Relaxed structures from a DFT study of these cases:
- an As dangling bond (backed by two Ga) with added H near the interface of Al2O3 on As-terminated GaAs(001)
- an As dangling bond (backed by two Ga) near the interface of Al2O3 on As-terminated GaAs(001)

They can include metastable forms and reference structures, such as a clean host or a free molecule. Learned potentials proposed many of the starting structures, and made any amorphous part.

A periodic cell (Al56As56Ga48H5O78, charge +1), relaxed in r2SCAN:
243
Lattice="11.3358 0 0 0 11.3358 0 -0.0883 -0.3394 31.3893" pbc="T T T"
As 9.624 3.495 0.053
As 3.613 3.556 0.272
As 1.124 6.569 0.278
As 7.54 7.355 0.299
As 0.856 0.419 0.365
H 0.058 5.512 0.516
As 10.312 10.043 0.556
As 4.846 10.171 0.733
As 6.552 0.61 0.919
Ga 8.586 5.336 1.363
Ga 11.17 2.545 1.615
Ga 5.369 2.706 1.73
Ga 2.699 5.306 1.695
Ga 0.032 8.098 1.818
Ga 5.895 8.204 1.872
Ga 2.732 11.038 1.863
Ga 8.567 10.971 2.071
As 7.054 4.051 2.951
As 9.836 6.705 3.128
As 4.229 6.776 3.052
As 1.312 3.878 3.157
As 4.091 1.195 3.256
As 9.934 1.187 3.291
As 1.43 9.517 3.261
As 7.149 9.562 3.455
Ga 8.448 2.704 4.475
Ga 5.637 5.363 4.491
Ga 11.272 5.322 4.562
Ga 2.862 8.101 4.622
Ga 0.012 11.019 4.642
Ga 5.532 11.015 4.593
Ga 2.702 2.572 4.682
Ga 8.527 8.044 4.723
As 6.835 1.377 5.795
As 4.2 3.997 5.998
As 9.856 3.953 6.041
As 1.406 6.694 6.005
As 9.989 9.512 6.046
As 1.388 1.075 6.093
As 7.025 6.685 6.058
As 4.21 9.578 6.057
H 7.841 0.536 6.596
Ga 11.284 2.501 7.443
Ga 5.638 8.146 7.444
Ga 5.556 2.616 7.49
Ga 2.8 5.344 7.479
Ga 8.459 5.323 7.497
Ga 0.057 8.103 7.471
Ga 2.807 10.991 7.501
Ga 8.778 10.691 7.765
As 4.239 1.095 8.877
As 9.929 1.103 8.948
As 1.378 3.898 8.875
As 7.051 3.914 8.91
As 9.906 6.745 8.874
As 4.222 6.763 8.893
As 1.408 9.549 8.902
As 7.032 9.529 8.931
Ga 2.809 2.496 10.31
Ga 8.441 2.493 10.349
Ga 11.298 5.313 10.3
Ga 5.644 5.356 10.314
Ga 8.499 8.117 10.344
Ga 2.817 8.158 10.343
Ga 0.003 10.945 10.344
Ga 5.664 11.049 10.327
As 1.41 1.045 11.704
As 4.227 3.948 11.707
As 9.842 3.949 11.724
As 1.385 6.708 11.722
As 4.242 9.615 11.702
As 7.087 1.071 11.781
As 7.077 6.726 11.759
As 9.873 9.559 11.752
Ga 11.251 2.452 13.028
Ga 5.68 2.578 13.121
Ga 11.267 8.081 13.132
Ga 5.684 8.225 13.098
Ga 2.801 5.317 13.175
Ga 2.843 11.007 13.167
Ga 8.496 10.974 13.239
Ga 8.45 5.325 13.269
As 1.359 3.773 14.439
As 4.262 1.196 14.495
As 4.288 6.817 14.506
As 1.383 9.493 14.468
As 9.955 1.092 14.551
As 7.037 9.542 14.63
As 7.032 3.891 14.696
As 9.907 6.73 14.679
Ga 11.228 5.036 15.915
Ga 2.832 8.183 15.933
Ga 0.114 10.974 15.913
Ga 5.663 11.14 15.916
Ga 2.794 2.499 15.999
Ga 5.487 5.319 16.035
Ga 8.532 2.429 16.092
Ga 8.538 8.225 16.141
As 1.916 6.07 17.011
As 9.576 10.152 17.148
As 3.706 10.204 17.158
As 1.853 0.615 17.396
As 3.697 4.349 17.442
As 7.038 1.031 17.547
As 10.13 3.585 17.502
As 7.05 6.688 17.505
H 5.941 2.119 17.709
H 1.429 6.307 18.425
Al 8.701 5.206 18.588
Al 10.038 9.842 19.418
Al 4.245 10.258 19.51
O 9.742 6.111 19.682
Al 6.398 7.392 19.727
O 10.903 8.329 19.952
O 5.071 8.729 20.02
O 5.314 0.287 20.094
O 8.187 4.336 20.146
O 8.406 10.131 20.118
O 2.239 7.492 20.228
O 2.575 10.31 20.173
Al 7.268 0.123 20.299
O 2.727 1.983 20.259
Al 1.479 0.568 20.414
O 5.477 3.245 20.417
O 5.132 6.253 20.448
Al 1.194 9.071 20.392
O 0.063 10.652 20.411
O 8.254 1.6 20.56
Al 4.442 1.792 20.574
O 0.259 1.96 20.603
O 0.357 4.628 20.613
Al 3.944 7.547 20.706
Al 7.244 3.068 20.811
O 2.845 4.682 20.8
Al 1.549 5.91 20.777
O 7.752 7.741 20.79
Al 1.535 3.265 20.932
Al 9.891 4.755 20.918
Al 9.599 7.419 20.911
Al 4.594 4.695 21.13
Al 9.985 1.66 21.283
Al 7.877 9.233 21.862
O 9.696 3.269 22.064
O 9.612 8.902 22.146
O 7.206 10.916 22.119
O 9.743 6.055 22.163
O 1.068 9.053 22.168
O 1.774 0.613 22.282
O 4.396 1.699 22.345
O 3.768 7.711 22.441
Al 10.939 10.123 22.386
O 10.145 0.403 22.497
O 1.328 6.367 22.499
O 7.009 2.908 22.589
O 4.849 4.53 22.848
O 1.485 3.439 22.878
O 4.15 10.24 22.946
Al 3.406 0.386 23.021
Al 2.074 7.909 23.017
O 6.686 8.518 23.162
Al 4.944 8.804 23.263
Al 5.446 2.609 23.441
Al 8.569 3.062 23.414
Al 1.346 1.796 23.564
Al 1.316 5.054 23.686
Al 7.511 0.225 23.75
Al 9.537 5.935 23.885
O 8.635 1.549 24.231
O 11.21 10.335 24.19
O 6.01 0.939 24.361
O 8.497 4.511 24.365
Al 10.047 0.411 24.527
O 2.74 1.129 24.497
O 8.755 7.389 24.454
O -0.035 1.806 24.603
Al 4.604 5.06 24.582
O 11.103 5.363 24.631
O 2.76 5.606 24.579
O 8.658 10.414 24.558
O 2.064 8.483 24.674
Al 6.744 7.662 24.814
O 4.952 3.323 24.946
O 4.931 8.235 24.935
O 6.288 5.931 25.019
Al 9.12 8.887 25.333
Al 0.783 9.521 25.4
Al 7.504 4.892 25.833
Al 3.494 8.996 25.803
Al 5.61 0.365 25.993
O 4.248 10.593 25.95
Al 2.853 0.545 26.183
O 7.573 8.518 26.259
O 10.729 8.748 26.288
Al -0.018 1.99 26.379
Al 2.73 6.034 26.366
O 1.905 10.351 26.407
O 10.302 0.523 26.504
O 4.146 5.042 26.485
Al 10.825 5.116 26.452
O 9.002 5.621 26.607
Al 4.731 3.389 26.72
O 4.459 1.517 26.835
O 1.704 1.872 26.822
O 6.989 0.059 26.924
O 10.624 3.471 26.966
O 6.558 3.836 26.96
O 1.13 5.618 26.955
O 3.168 7.681 26.966
Al 7.709 8.401 27.983
Al 11.113 8.687 28.102
Al 10.326 0.324 28.274
O 3.768 3.156 28.423
Al 8.841 5.657 28.385
O 7.424 6.734 28.488
Al 6.942 0.141 28.638
Al 1.716 2.361 28.567
O 9.403 8.603 28.619
Al 4.445 1.401 28.737
O 11.197 1.777 28.744
Al 6.817 3.572 28.73
O 10.55 5.515 28.697
O 1.039 7.624 28.68
O 0.187 10.344 28.666
Al 2.958 7.711 28.758
O 8.489 4.02 28.876
Al 1.044 5.742 28.884
O 5.141 -0.234 28.994
O 6.24 1.931 28.991
O 8.798 0.015 29.116
O 2.661 0.897 29.073
Al 10.543 3.547 29.062
O 1.069 3.902 29.146
O 2.906 5.902 29.075
O 7.1 9.533 29.221
O 4.841 7.791 29.291
O 5.668 4.862 29.404
O 2.944 9.433 29.375
Al 1.75 10.747 29.539
Al 3.905 4.498 29.622
Al 6.107 6.574 29.732
Al 4.763 9.549 29.727
Al 8.792 9.726 29.952
H 6.851 0.431 30.856

A periodic cell (Al56As56Ga48H5O78, net moment 1 μB), relaxed in r2SCAN:
243
Lattice="11.3358 0 0 0 11.3358 0 -0.0883 -0.3394 31.3893" pbc="T T T"
As 9.632 3.494 0.047
As 3.619 3.557 0.262
As 1.118 6.564 0.27
As 7.554 7.376 0.28
As 0.865 0.418 0.372
H 0.053 5.508 0.515
As 10.295 10.039 0.54
As 4.86 10.176 0.729
As 6.566 0.616 0.91
Ga 8.586 5.343 1.35
Ga 11.18 2.532 1.607
Ga 5.378 2.708 1.725
Ga 2.702 5.305 1.691
Ga 0.028 8.109 1.809
Ga 2.74 11.061 1.846
Ga 5.91 8.214 1.868
Ga 8.571 10.964 2.069
As 7.063 4.062 2.931
As 4.24 6.777 3.041
As 9.842 6.702 3.118
As 4.093 1.201 3.242
As 1.315 3.876 3.151
As 1.447 9.52 3.244
As 9.938 1.181 3.29
As 7.153 9.566 3.463
Ga 8.432 2.696 4.466
Ga 5.646 5.362 4.486
Ga 11.274 5.316 4.56
Ga 2.871 8.101 4.615
Ga 0.013 10.996 4.641
Ga 5.529 11.039 4.584
Ga 2.708 2.57 4.68
Ga 8.55 8.05 4.726
As 6.791 1.417 5.742
As 9.86 3.936 6.033
As 4.196 4.009 5.991
As 1.417 6.688 5.999
As 1.391 1.067 6.087
As 7.037 6.686 6.054
As 10.013 9.493 6.06
As 4.226 9.576 6.051
H 7.807 0.44 6.612
Ga 11.279 2.479 7.454
Ga 5.556 2.614 7.452
Ga 2.803 5.343 7.472
Ga 8.466 5.311 7.489
Ga 0.068 8.095 7.46
Ga 5.66 8.154 7.457
Ga 2.816 10.982 7.494
Ga 8.711 10.766 7.661
As 4.26 1.084 8.866
As 1.39 3.884 8.871
As 7.059 3.892 8.899
As 9.919 6.731 8.871
As 4.237 6.753 8.89
As 1.42 9.537 8.902
As 7.079 9.51 8.938
As 9.951 1.064 8.959
Ga 2.824 2.477 10.302
Ga 8.468 2.469 10.329
Ga -0.028 5.296 10.293
Ga 5.661 5.34 10.306
Ga 2.832 8.147 10.337
Ga 8.508 8.097 10.341
Ga 0.019 10.938 10.343
Ga 5.69 11.019 10.305
As 1.434 1.026 11.713
As 4.24 3.932 11.705
As 9.852 3.932 11.724
As 1.395 6.695 11.719
As 4.259 9.603 11.702
As 7.099 1.057 11.771
As 7.095 6.701 11.767
As 9.887 9.542 11.75
Ga 11.267 2.436 13.023
Ga 5.696 2.56 13.116
Ga 11.277 8.067 13.129
Ga 5.697 8.205 13.091
Ga 2.811 5.302 13.168
Ga 2.865 10.993 13.169
Ga 8.507 10.961 13.228
Ga 8.462 5.301 13.271
As 1.367 3.761 14.444
As 4.281 1.182 14.504
As 4.296 6.802 14.508
As 1.396 9.479 14.471
As 9.965 1.08 14.551
As 7.047 9.529 14.628
As 7.043 3.87 14.706
As 9.918 6.714 14.683
Ga 11.238 5.023 15.921
Ga 2.84 8.165 15.935
Ga 0.124 10.962 15.91
Ga 5.675 11.121 15.923
Ga 2.807 2.486 15.998
Ga 5.494 5.302 16.034
Ga 8.546 2.414 16.099
Ga 8.546 8.213 16.135
As 1.928 6.052 17.025
As 9.587 10.137 17.149
As 3.711 10.19 17.165
As 1.859 0.605 17.399
As 3.709 4.332 17.448
As 10.131 3.582 17.517
As 7.049 6.686 17.51
As 7.054 1.007 17.561
H 5.958 2.095 17.732
H 1.442 6.28 18.442
Al 8.7 5.21 18.593
Al 10.04 9.843 19.42
Al 4.242 10.264 19.514
O 9.738 6.116 19.691
Al 6.396 7.396 19.729
O 10.903 8.331 19.964
O 5.07 8.735 20.028
O 5.306 0.294 20.097
O 8.41 10.137 20.122
O 8.182 4.344 20.155
O 2.237 7.499 20.236
O 2.574 10.316 20.184
Al 7.269 0.132 20.283
O 2.721 1.991 20.267
Al 1.475 0.574 20.418
O 5.474 3.251 20.421
Al 1.192 9.077 20.4
O 0.061 10.657 20.416
O 5.127 6.259 20.453
O 8.253 1.609 20.565
Al 4.437 1.798 20.577
O 0.254 1.966 20.609
O 0.352 4.634 20.623
Al 3.942 7.555 20.712
Al 7.24 3.074 20.817
O 2.839 4.687 20.808
Al 1.544 5.916 20.782
O 7.748 7.748 20.793
Al 1.529 3.271 20.943
Al 9.886 4.761 20.926
Al 9.595 7.424 20.92
Al 4.589 4.701 21.133
Al 9.98 1.666 21.289
Al 7.872 9.244 21.86
O 9.692 3.275 22.071
O 7.202 10.927 22.115
O 9.738 6.06 22.173
O 9.607 8.909 22.151
O 1.064 9.06 22.176
O 1.765 0.623 22.289
O 4.39 1.709 22.348
O 3.763 7.72 22.447
Al 10.934 10.13 22.393
O 10.141 0.41 22.501
O 1.322 6.373 22.505
O 7.004 2.915 22.593
O 1.475 3.446 22.889
O 4.844 4.538 22.851
O 4.144 10.253 22.943
Al 3.399 0.397 23.026
Al 2.069 7.914 23.025
O 6.678 8.529 23.16
Al 4.937 8.817 23.266
Al 5.441 2.616 23.446
Al 8.564 3.068 23.421
Al 1.335 1.803 23.578
Al 7.505 0.231 23.748
Al 1.307 5.063 23.699
Al 9.533 5.941 23.896
O 8.629 1.554 24.234
O 11.201 10.337 24.197
O 6.004 0.947 24.361
O 8.488 4.518 24.367
Al 10.038 0.415 24.541
O 2.736 1.138 24.502
O 8.748 7.399 24.451
O -0.044 1.806 24.619
Al 4.598 5.069 24.586
O 11.097 5.375 24.644
O 2.755 5.617 24.584
O 8.649 10.42 24.556
O 2.056 8.491 24.679
Al 6.737 7.672 24.81
O 4.945 3.331 24.948
O 4.924 8.247 24.936
O 6.282 5.941 25.015
Al 9.114 8.895 25.334
Al 0.774 9.526 25.41
Al 7.496 4.903 25.836
Al 3.485 9.009 25.809
Al 5.604 0.377 25.996
O 4.244 10.603 25.95
Al 2.847 0.557 26.192
O 7.561 8.53 26.249
O 10.719 8.753 26.294
Al -0.035 1.989 26.403
Al 2.728 6.042 26.378
O 1.903 10.361 26.405
O 10.286 0.517 26.51
O 4.148 5.054 26.483
Al 10.818 5.129 26.476
O 8.989 5.636 26.603
Al 4.725 3.398 26.725
O 4.452 1.528 26.834
O 1.696 1.884 26.821
O 6.985 0.074 26.924
O 10.603 3.478 26.961
O 6.553 3.844 26.959
O 1.131 5.621 26.959
O 3.163 7.691 26.968
Al 7.691 8.407 27.973
Al 11.097 8.69 28.116
Al 10.308 0.312 28.286
O 3.762 3.17 28.419
Al 8.829 5.674 28.382
O 7.403 6.739 28.47
Al 6.932 0.147 28.64
Al 1.706 2.367 28.568
O 9.38 8.603 28.615
Al 4.438 1.415 28.744
O 11.183 1.778 28.719
Al 6.812 3.584 28.733
O 10.544 5.53 28.667
O 1.032 7.631 28.681
O 0.184 10.346 28.666
Al 2.953 7.721 28.763
O 8.482 4.036 28.872
Al 1.039 5.749 28.897
O 5.131 -0.219 28.991
O 6.234 1.944 28.987
O 8.779 -0.004 29.122
O 2.654 0.904 29.061
Al 10.527 3.549 29.065
O 1.051 3.905 29.142
O 2.901 5.907 29.067
O 7.06 9.531 29.2
O 4.829 7.793 29.29
O 5.663 4.872 29.399
O 2.944 9.443 29.372
Al 3.903 4.507 29.627
Al 1.746 10.756 29.552
Al 6.1 6.584 29.733
Al 4.771 9.556 29.726
Al 8.745 9.699 29.978
H 6.878 0.441 30.849

A periodic cell (Al56As56Ga48H5O78, charge -1), relaxed in r2SCAN:
243
Lattice="11.3358 0 0 0 11.3358 0 -0.0883 -0.3394 31.3893" pbc="T T T"
As 9.621 3.463 0.045
As 3.649 3.52 0.251
As 1.121 6.523 0.263
As 7.543 7.301 0.292
As 0.869 0.398 0.373
H 0.058 5.465 0.506
As 10.327 10.016 0.544
As 4.854 10.147 0.736
As 6.567 0.581 0.916
Ga 8.574 5.277 1.406
Ga 11.158 2.516 1.63
Ga 2.716 5.264 1.685
Ga 5.381 2.671 1.761
Ga 0.036 8.065 1.812
Ga 5.897 8.162 1.867
Ga 2.75 11.017 1.886
Ga 8.579 10.929 2.08
As 7.073 3.966 3.01
As 1.328 3.846 3.136
As 4.238 6.732 3.052
As 9.841 6.678 3.117
As 4.117 1.159 3.281
As 9.937 1.154 3.295
As 1.44 9.478 3.25
As 7.144 9.516 3.435
Ga 5.649 5.319 4.517
Ga 11.287 5.29 4.544
Ga 8.414 2.565 4.598
Ga 2.868 8.069 4.633
Ga 0 10.964 4.646
Ga 5.61 11.02 4.649
Ga 2.704 2.539 4.689
Ga 8.544 8.036 4.726
As 7.04 1.089 6.007
As 9.886 3.936 6.001
As 4.196 3.961 6.009
As 1.389 6.68 6.005
As 4.212 9.562 6.042
As 1.369 1.051 6.09
As 7.01 6.696 6.063
As 9.934 9.537 6.065
Ga 5.562 2.47 7.394
Ga 8.504 5.347 7.445
Ga 8.463 10.987 7.437
Ga 11.254 2.486 7.458
Ga 2.8 5.344 7.491
Ga 0.018 8.124 7.459
Ga 5.606 8.149 7.481
Ga 2.796 10.965 7.495
H 8.298 2.579 7.726
As 7.302 3.62 8.651
As 4.207 1.083 8.885
As 9.87 1.052 8.873
As 1.374 3.881 8.876
As 4.223 6.734 8.917
As 9.891 6.756 8.883
As 1.395 9.53 8.902
As 7.06 9.561 8.875
Ga 5.785 5.198 10.118
Ga 2.804 2.496 10.339
Ga 11.283 5.3 10.286
Ga 2.809 8.136 10.322
Ga 8.458 8.138 10.334
Ga 11.287 10.943 10.267
Ga 5.66 11.012 10.287
Ga 8.503 2.423 10.393
As 1.373 1.017 11.684
As 4.249 3.977 11.677
As 1.371 6.694 11.721
As 7.034 6.7 11.721
As 4.231 9.6 11.696
As 9.864 9.557 11.744
As 7.057 1.048 11.792
As 9.84 3.95 11.753
Ga 11.251 2.439 13.031
Ga 5.646 2.579 13.103
Ga 11.247 8.073 13.117
Ga 5.683 8.202 13.075
Ga 2.826 11 13.142
Ga 2.795 5.285 13.153
Ga 8.42 5.351 13.247
Ga 8.476 10.958 13.232
As 4.246 1.186 14.501
As 1.345 3.761 14.459
As 4.272 6.803 14.501
As 1.37 9.484 14.467
As 9.935 1.085 14.555
As 7.014 9.53 14.637
As 7.02 3.882 14.691
As 9.896 6.719 14.686
Ga 11.208 5.021 15.925
Ga 2.816 8.164 15.924
Ga 0.1 10.969 15.907
Ga 5.646 11.128 15.918
Ga 2.784 2.488 16.006
Ga 5.468 5.301 16.021
Ga 8.52 2.43 16.093
Ga 8.523 8.218 16.126
As 1.905 6.048 17.034
As 9.569 10.139 17.152
As 3.685 10.188 17.165
As 1.835 0.603 17.415
As 10.104 3.583 17.53
As 3.693 4.335 17.455
As 7.033 6.686 17.51
As 7.031 1.011 17.569
H 5.933 2.093 17.762
H 1.418 6.263 18.459
Al 8.684 5.217 18.595
Al 10.041 9.841 19.411
Al 4.239 10.263 19.503
O 9.732 6.12 19.692
Al 6.399 7.397 19.725
O 10.907 8.331 19.968
O 5.073 8.739 20.031
O 5.297 0.291 20.098
O 8.415 10.139 20.128
O 8.171 4.357 20.171
O 2.242 7.505 20.239
O 2.576 10.316 20.191
Al 7.27 0.139 20.253
O 2.723 1.998 20.267
Al 1.475 0.578 20.391
O 5.473 3.251 20.425
Al 1.195 9.08 20.398
O 0.059 10.657 20.419
O 5.13 6.262 20.458
O 8.256 1.613 20.564
Al 4.437 1.798 20.572
O 0.255 1.969 20.605
O 0.351 4.637 20.624
Al 3.947 7.558 20.71
Al 7.239 3.074 20.816
O 2.839 4.691 20.809
Al 1.544 5.92 20.769
O 7.748 7.752 20.797
Al 1.53 3.274 20.938
Al 9.883 4.764 20.921
Al 9.594 7.427 20.922
Al 4.589 4.702 21.131
Al 9.982 1.669 21.282
Al 7.875 9.255 21.851
O 9.695 3.277 22.07
O 7.201 10.934 22.109
O 9.742 6.062 22.174
O 9.608 8.912 22.155
O 1.067 9.061 22.175
O 1.765 0.625 22.279
O 4.394 1.702 22.346
O 3.769 7.719 22.446
Al 10.938 10.135 22.382
O 10.142 0.414 22.499
O 1.326 6.373 22.499
O 7.006 2.911 22.596
O 4.846 4.538 22.849
O 1.479 3.447 22.887
Al 3.395 0.393 23.014
Al 2.073 7.914 23.017
O 4.138 10.247 22.966
O 6.685 8.535 23.165
Al 4.943 8.814 23.267
Al 5.444 2.607 23.445
Al 8.568 3.068 23.418
Al 1.34 1.802 23.568
Al 7.511 0.233 23.741
Al 1.309 5.065 23.694
Al 9.539 5.941 23.898
O 8.634 1.556 24.234
O 11.207 10.341 24.189
O 6.013 0.944 24.366
O 8.493 4.517 24.367
Al 10.045 0.417 24.533
O 2.739 1.133 24.495
O 8.751 7.397 24.455
O -0.037 1.809 24.611
Al 4.601 5.064 24.583
O 11.102 5.377 24.646
O 2.758 5.611 24.583
O 8.654 10.422 24.556
O 2.059 8.483 24.674
Al 6.743 7.671 24.814
O 4.941 3.325 24.944
O 4.929 8.241 24.937
O 6.288 5.938 25.017
Al 9.117 8.896 25.333
Al 0.78 9.524 25.397
Al 7.503 4.9 25.837
Al 3.488 9.006 25.805
Al 5.615 0.37 26
O 4.254 10.598 25.955
Al 2.858 0.552 26.185
O 7.569 8.53 26.256
O 10.728 8.752 26.285
Al -0.021 1.991 26.394
Al 2.732 6.036 26.375
O 1.913 10.354 26.392
O 10.301 0.517 26.501
O 4.154 5.048 26.481
Al 10.825 5.127 26.483
O 8.993 5.632 26.605
Al 4.728 3.391 26.722
O 4.462 1.521 26.835
O 1.708 1.88 26.814
O 6.993 0.064 26.933
O 10.611 3.474 26.955
O 6.558 3.833 26.952
O 1.139 5.616 26.962
O 3.168 7.686 26.963
Al 7.706 8.407 27.983
Al 11.113 8.686 28.106
Al 10.328 0.316 28.273
O 3.753 3.16 28.412
Al 8.834 5.668 28.387
O 7.412 6.74 28.472
Al 1.728 2.368 28.561
O 9.401 8.602 28.611
Al 6.942 0.139 28.651
Al 4.443 1.404 28.75
O 11.202 1.776 28.713
Al 6.817 3.575 28.728
O 10.551 5.523 28.662
O 1.042 7.626 28.678
O 0.195 10.343 28.654
Al 2.964 7.713 28.757
O 8.485 4.03 28.868
Al 1.047 5.745 28.911
O 5.139 -0.234 28.993
O 6.237 1.936 28.985
O 8.803 0.01 29.113
O 2.66 0.891 29.056
Al 10.539 3.54 29.077
O 1.062 3.9 29.141
O 2.914 5.901 29.068
O 7.102 9.536 29.218
O 4.842 7.794 29.281
O 5.663 4.863 29.377
O 2.944 9.434 29.366
Al 3.908 4.493 29.628
Al 1.749 10.747 29.556
Al 6.105 6.572 29.732
Al 4.759 9.551 29.738
Al 8.793 9.722 29.963
H 6.853 0.407 30.846

A periodic cell (Al56As56Ga48H5O78, net moment 1 μB), relaxed in r2SCAN:
243
Lattice="11.3358 0 0 0 11.3358 0 -0.0883 -0.3394 31.3893" pbc="T T T"
As 9.624 3.475 0.047
As 3.623 3.533 0.263
As 1.121 6.547 0.272
As 7.533 7.315 0.31
As 0.868 0.409 0.377
H 0.053 5.492 0.509
As 10.32 10.032 0.551
As 4.846 10.159 0.739
As 6.553 0.595 0.924
Ga 8.573 5.288 1.395
Ga 11.159 2.529 1.627
Ga 2.702 5.282 1.691
Ga 5.358 2.682 1.76
Ga 0.032 8.086 1.816
Ga 5.89 8.185 1.878
Ga 2.746 11.025 1.892
Ga 8.57 10.945 2.079
As 7.058 3.981 2.994
As 4.23 6.749 3.051
As 9.832 6.692 3.114
As 1.319 3.857 3.153
As 4.105 1.172 3.299
As 9.933 1.165 3.293
As 1.43 9.501 3.266
As 7.136 9.545 3.453
Ga 5.646 5.338 4.498
Ga 11.279 5.315 4.54
Ga 8.39 2.569 4.555
Ga 2.862 8.083 4.623
Ga 2.689 2.548 4.708
Ga 8.538 8.046 4.718
Ga -0.002 10.995 4.659
Ga 5.595 11.044 4.669
As 7.049 1.121 6.03
As 4.232 3.952 5.996
As 9.827 3.954 5.973
As 1.395 6.686 6.006
As 4.196 9.579 6.046
As 1.325 1.102 6.131
As 7.012 6.696 6.051
As 9.935 9.542 6.055
Ga 5.622 2.527 7.44
Ga 8.465 10.969 7.42
Ga 11.184 2.566 7.542
Ga 2.835 5.333 7.452
Ga 8.45 5.308 7.47
Ga 0.015 8.124 7.451
Ga 5.63 8.168 7.451
Ga 2.784 10.997 7.489
H 10.136 3.613 8.576
As 9.857 0.991 8.908
As 4.246 1.078 8.865
As 1.446 3.904 8.885
As 7.047 3.889 8.889
As 9.903 6.728 8.853
As 4.23 6.755 8.885
As 1.404 9.529 8.887
As 7.064 9.564 8.867
Ga 2.836 2.468 10.31
Ga 8.461 2.46 10.304
Ga -0.029 5.297 10.275
Ga 5.653 5.336 10.292
Ga 2.812 8.142 10.329
Ga 8.491 8.137 10.281
Ga -0.029 10.913 10.303
Ga 5.67 11.011 10.289
As 1.391 1.022 11.672
As 4.238 3.937 11.707
As 9.844 3.929 11.702
As 1.379 6.699 11.718
As 7.086 6.727 11.724
As 9.862 9.538 11.741
As 4.241 9.6 11.689
As 7.078 1.058 11.757
Ga 11.251 2.437 13.008
Ga 5.687 2.558 13.111
Ga 11.26 8.07 13.121
Ga 5.684 8.207 13.075
Ga 2.833 10.995 13.138
Ga 2.799 5.305 13.161
Ga 8.452 5.315 13.233
Ga 8.486 10.968 13.213
As 1.356 3.757 14.431
As 9.95 1.08 14.539
As 4.256 1.18 14.484
As 4.289 6.804 14.497
As 1.38 9.485 14.46
As 7.033 9.53 14.616
As 7.038 3.882 14.684
As 9.903 6.712 14.669
Ga 11.226 5.022 15.906
Ga 2.829 8.169 15.918
Ga 0.11 10.967 15.902
Ga 5.657 11.124 15.904
Ga 2.795 2.486 15.988
Ga 5.487 5.302 16.021
Ga 8.535 2.422 16.081
Ga 8.534 8.213 16.122
As 1.918 6.054 17.008
As 9.578 10.134 17.142
As 3.7 10.191 17.156
As 1.848 0.605 17.395
As 3.7 4.334 17.435
As 7.038 1.014 17.542
As 10.125 3.579 17.505
As 7.047 6.681 17.503
H 5.941 2.101 17.715
H 1.434 6.286 18.426
Al 8.701 5.207 18.586
Al 10.042 9.839 19.41
Al 4.246 10.259 19.502
O 9.741 6.112 19.685
Al 6.401 7.391 19.722
O 10.906 8.328 19.958
O 5.074 8.731 20.02
O 5.311 0.288 20.092
O 8.413 10.133 20.119
O 8.186 4.34 20.152
O 2.242 7.494 20.23
O 2.579 10.311 20.177
Al 7.271 0.127 20.279
O 2.728 1.988 20.261
Al 1.48 0.57 20.404
O 5.478 3.246 20.419
O 5.133 6.255 20.45
Al 1.196 9.073 20.392
O 0.065 10.653 20.409
O 8.256 1.603 20.559
Al 4.443 1.793 20.572
O 0.26 1.962 20.603
O 0.358 4.631 20.617
Al 3.948 7.551 20.705
Al 7.245 3.069 20.811
O 2.845 4.683 20.803
Al 1.55 5.912 20.775
O 7.752 7.744 20.79
Al 1.536 3.267 20.934
Al 9.89 4.757 20.919
Al 9.599 7.42 20.914
Al 4.595 4.697 21.13
Al 9.985 1.661 21.281
Al 7.878 9.239 21.857
O 9.697 3.27 22.065
O 9.612 8.903 22.148
O 7.207 10.921 22.114
O 9.743 6.056 22.168
O 1.07 9.055 22.169
O 1.773 0.617 22.279
O 4.399 1.699 22.343
O 3.77 7.714 22.441
Al 10.94 10.126 22.384
O 10.145 0.405 22.495
O 1.329 6.368 22.499
O 7.01 2.909 22.59
O 4.85 4.532 22.848
O 1.485 3.442 22.881
O 4.149 10.242 22.948
Al 3.405 0.388 23.017
Al 2.076 7.91 23.017
O 6.687 8.523 23.163
Al 4.945 8.808 23.264
Al 5.448 2.607 23.443
Al 8.571 3.064 23.416
Al 1.346 1.798 23.566
Al 7.514 0.225 23.745
Al 1.314 5.058 23.692
Al 9.539 5.937 23.891
O 8.638 1.55 24.23
O 11.212 10.337 24.188
O 6.014 0.94 24.363
O 8.497 4.512 24.366
Al 10.049 0.412 24.531
O 2.743 1.13 24.495
O 8.755 7.392 24.455
O -0.033 1.806 24.606
Al 4.604 5.061 24.583
O 11.104 5.37 24.639
O 2.761 5.608 24.582
O 8.659 10.416 24.557
O 2.064 8.483 24.673
Al 6.745 7.665 24.815
O 4.95 3.322 24.945
O 4.931 8.237 24.936
O 6.29 5.933 25.018
Al 9.119 8.89 25.337
Al 0.784 9.522 25.399
Al 7.505 4.894 25.836
Al 3.492 9.001 25.805
O 4.254 10.595 25.949
Al 5.615 0.367 25.997
Al 2.858 0.548 26.184
O 7.573 8.521 26.261
O 10.731 8.75 26.287
Al -0.017 1.99 26.387
Al 2.733 6.034 26.373
O 1.913 10.351 26.398
O 10.305 0.519 26.501
O 4.152 5.043 26.482
Al 10.826 5.122 26.47
O 8.998 5.627 26.607
Al 4.731 3.389 26.722
O 4.462 1.517 26.835
O 1.71 1.876 26.816
O 6.993 0.059 26.929
O 10.618 3.472 26.957
O 6.559 3.834 26.957
O 1.136 5.617 26.958
O 3.171 7.683 26.965
Al 7.709 8.403 27.987
Al 11.117 8.687 28.105
Al 10.33 0.32 28.272
O 3.761 3.156 28.418
Al 8.838 5.662 28.388
O 7.421 6.737 28.487
Al 6.944 0.138 28.646
Al 1.726 2.365 28.563
O 9.405 8.604 28.615
Al 4.446 1.4 28.744
O 11.204 1.777 28.725
Al 6.818 3.573 28.731
O 10.552 5.517 28.678
O 1.043 7.624 28.678
O 0.193 10.344 28.662
Al 2.963 7.711 28.759
O 8.488 4.024 28.873
Al 1.048 5.743 28.9
O 5.141 -0.237 28.993
O 6.239 1.932 28.988
O 8.804 0.016 29.113
O 2.662 0.893 29.064
Al 10.544 3.543 29.072
O 1.068 3.901 29.143
O 2.913 5.901 29.071
O 7.107 9.537 29.223
O 4.843 7.793 29.289
O 5.665 4.861 29.392
O 2.943 9.433 29.373
Al 3.907 4.492 29.629
Al 1.75 10.748 29.554
Al 6.106 6.571 29.738
Al 4.758 9.55 29.738
Al 8.8 9.729 29.956
H 6.836 0.43 30.856
